Relaxed point defects in TiFeIr2 (Fm-3m)

Each is one defect in a periodic cell, named by the atoms that it adds and removes. Nearby atoms may have rearranged, and its site needn't be the most stable one. Unless it was free, the lattice is the bulk crystal's, which may come from another functional.

One Fe vacancy (Fe15Ir32Ti16, net moment 64.9 μB), relaxed in r2SCAN:
63
Lattice="-6.091 6.091 -6.091 6.091 6.091 -6.091 6.091 -6.091 -6.091" pbc="T T T"
Ir 1.527 1.527 -13.696
Ir 4.564 1.527 -13.696
Ir 1.527 4.564 -13.696
Ir 4.564 4.564 -13.696
Fe 6.091 3.046 -12.182
Fe 3.046 6.091 -12.182
Ti 3.046 3.046 -12.146
Ir 1.527 -1.514 -10.655
Ir 4.564 -1.514 -10.655
Ir -1.514 1.527 -10.655
Ir 7.605 1.527 -10.655
Ir -1.514 4.564 -10.655
Ir 7.605 4.564 -10.655
Ir 1.527 7.605 -10.655
Ir 4.564 7.605 -10.655
Ir 1.553 1.553 -10.629
Ir 4.538 1.553 -10.629
Ir 1.553 4.538 -10.629
Ir 4.538 4.538 -10.629
Fe 0 0 -9.137
Ti 3.046 0.036 -9.137
Fe 6.091 0 -9.137
Ti 9.137 0 -9.137
Ti 0.036 3.046 -9.137
Ti 6.055 3.046 -9.137
Fe 0 6.091 -9.137
Ti 3.046 6.055 -9.137
Ti 0 9.137 -9.137
Ir 1.527 -1.514 -7.618
Ir 4.564 -1.514 -7.618
Ir -1.514 1.527 -7.618
Ir 7.605 1.527 -7.618
Ir 1.553 1.553 -7.644
Ir 4.538 1.553 -7.644
Ir 1.553 4.538 -7.644
Ir 4.538 4.538 -7.644
Ir -1.514 4.564 -7.618
Ir 7.605 4.564 -7.618
Ir 1.527 7.605 -7.618
Ir 4.564 7.605 -7.618
Ti 3.046 -3.046 -6.091
Fe 6.091 -3.046 -6.091
Ti 0 0 -6.091
Fe 3.046 0 -6.091
Ti 6.091 0 -6.091
Ti -3.046 3.046 -6.091
Fe 0 3.046 -6.091
Ti 3.046 3.046 -6.127
Fe 6.091 3.046 -6.091
Fe -3.046 6.091 -6.091
Ti 0 6.091 -6.091
Fe 3.046 6.091 -6.091
Ir 1.527 1.527 -4.577
Ir 4.564 1.527 -4.577
Ir 1.527 4.564 -4.577
Ir 4.564 4.564 -4.577
Fe 3.046 -3.046 -3.046
Fe 0 0 -3.046
Ti 3.046 0 -3.046
Fe -3.046 3.046 -3.046
Ti 0 3.046 -3.046
Fe 3.046 3.046 -3.046
Ti 0 0 0
